Relaxed surfaces of Rb2ZnSiTe4 (I-42m)

Miller indices refer to the conventional cell with roughly a = 8.9 Å, c = 7.1 Å. A slab's termination, or an adsorbate's site, needn't be the most stable one. Unless it was free, the lattice is the bulk crystal's, which may come from another functional.

A (110) slab (4 Rb, 2 Si, 8 Te and 2 Zn atoms), relaxed in r2SCAN:
16
Lattice="7.0159 0 0 3.508 6.2599 0 0 0 28.4198" pbc="T T F"
Rb 6.948 3.247 8.308
Te 5.412 0.004 9.111
Te 1.659 1.916 11.073
Te 5.134 4.3 11.12
Si 3.518 6.245 11.082
Zn 7.027 6.242 11.075
Te 8.887 6.238 13.017
Rb 3.509 3.107 14.23
Rb 7.017 3.107 14.19
Te 5.379 6.238 15.403
Te 5.167 1.916 17.347
Te 8.642 4.3 17.3
Zn 3.519 6.242 17.345
Si 7.026 6.245 17.338
Te 1.904 0.004 19.308
Rb 3.44 3.247 20.111

A (110) slab (4 Rb, 2 Si, 8 Te and 2 Zn atoms), relaxed in r2SCAN with the first 4 atoms held:
16
Lattice="7.0159 0 0 3.508 6.2599 0 0 0 27.2381" pbc="T T F"
Te 5.38 0 13.028
Rb 3.508 3.13 14.21
Rb 7.016 3.13 14.21
Te 1.872 0 15.392
Rb 3.488 2.906 8.277
Rb 6.996 3.354 8.277
Te 5.466 0 8.942
Si 7.012 0 11.068
Te 1.667 1.958 11.068
Te 5.175 4.302 11.068
Zn 3.53 0 11.172
Si 3.566 0 17.302
Te 5.178 1.948 17.313
Te 8.686 4.312 17.313
Zn 7.014 0 17.481
Te 1.95 0 19.218

A (100) slab (6 Rb, 3 Si, 12 Te and 3 Zn atoms), relaxed in r2SCAN:
24
Lattice="7.0159 0 0 0 8.8529 0 0 0 27.508" pbc="T T F"
Te 1.621 1.373 7.93
Te 5.395 7.48 7.93
Si 0 0 9.304
Zn 3.508 0 9.254
Rb 3.508 4.426 9.343
Rb 0 4.426 9.499
Te 5.37 1.384 10.686
Te 1.646 7.469 10.686
Te 1.876 3.042 12.382
Te 5.14 5.811 12.382
Rb 0 0 13.754
Rb 3.508 0 13.754
Zn 0 4.426 13.754
Si 3.508 4.426 13.754
Te 5.14 3.042 15.126
Te 1.876 5.811 15.126
Te 1.646 1.384 16.822
Te 5.37 7.469 16.822
Rb 0 4.426 18.009
Si 0 0 18.204
Rb 3.508 4.426 18.165
Zn 3.508 0 18.254
Te 5.395 1.373 19.578
Te 1.621 7.48 19.578

A (201) slab (12 Rb, 6 Si, 24 Te and 6 Zn atoms), relaxed in r2SCAN:
48
Lattice="8.8529 0 0 0 16.5912 0 0 0 25.8434" pbc="T T F"
Rb 0.59 15.142 7.894
Te 1.361 3.637 8
Te 3.725 0.067 8.06
Rb 4.285 6.554 8.084
Te 3.078 11.985 8.09
Te 0.949 7.917 8.21
Zn 4.153 14.319 8.729
Si 0.33 5.695 8.784
Te 5.785 9.231 9.83
Rb 4.4 2.97 9.998
Rb 8.837 11.453 10.02
Te 7.41 0.549 10.063
Zn 8.805 2.783 10.189
Si 4.362 11.298 10.16
Te 7.392 5.154 10.368
Te 5.807 13.346 10.555
Te 3.04 5.997 11.709
Te 1.33 14.457 11.738
Rb 8.793 8.332 11.896
Rb 4.331 16.555 11.862
Zn 4.397 8.344 11.962
Si 8.829 16.574 12.083
Te 2.954 10.606 12.162
Te 1.343 2.122 12.361
Te 5.769 3.207 13.482
Te 7.381 11.314 13.682
Si 4.403 5.346 13.76
Rb 4.367 13.588 13.948
Zn 8.823 13.575 13.881
Rb 8.758 5.365 13.981
Te 5.756 7.463 14.106
Te 7.466 15.923 14.135
Te 1.38 8.574 15.288
Te 2.966 0.175 15.476
Zn 4.379 2.546 15.654
Si 8.788 10.622 15.684
Rb 8.827 2.359 15.845
Te 2.984 4.78 15.781
Rb 4.41 10.467 15.823
Te 1.359 12.689 16.013
Zn 8.58 7.601 17.114
Si 4.757 16.225 17.059
Te 5.376 14.003 17.634
Te 5.787 1.692 17.843
Te 8.152 5.262 17.784
Te 7.505 9.935 17.753
Rb 8.711 15.366 17.76
Rb 5.016 6.778 17.949

A (301) slab (8 Rb, 4 Si, 16 Te and 4 Zn atoms), relaxed in r2SCAN with the first 12 atoms held:
32
Lattice="8.8529 0 0 4.4264 11.4169 0 0 0 26.6001" pbc="T T F"
Te 1.378 0.974 11.758
Te 7.475 8.509 11.939
Rb 4.426 6.467 12.574
Si 8.853 6.467 12.574
Te 7.475 4.425 13.21
Te 5.804 0.544 13.39
Rb 4.426 9.701 13.934
Zn 8.853 9.701 13.934
Te 10.23 7.441 14.478
Te 3.049 3.559 14.659
Si 4.426 1.517 15.294
Rb 8.853 1.517 15.294
Rb 8.404 5.309 7.664
Te 5.639 10.498 7.92
Te 5.151 5.819 8.818
Zn 4.825 8.259 9.004
Te 7.43 2.09 9.249
Rb 8.819 10.944 9.624
Si 8.797 0.042 9.867
Te 11.882 9.454 10.628
Te 10.277 5.521 10.733
Rb 4.405 3.155 11.088
Zn 8.872 3.244 11.206
Te 7.42 10.943 15.903
Te 5.845 6.89 16.106
Rb 8.843 4.841 16.569
Zn 4.457 4.574 16.664
Te 5.777 2.39 17.28
Si 4.026 7.71 17.524
Te 12.265 9.994 17.724
Rb 8.961 8.647 18.04
Te 2.959 5.834 18.643
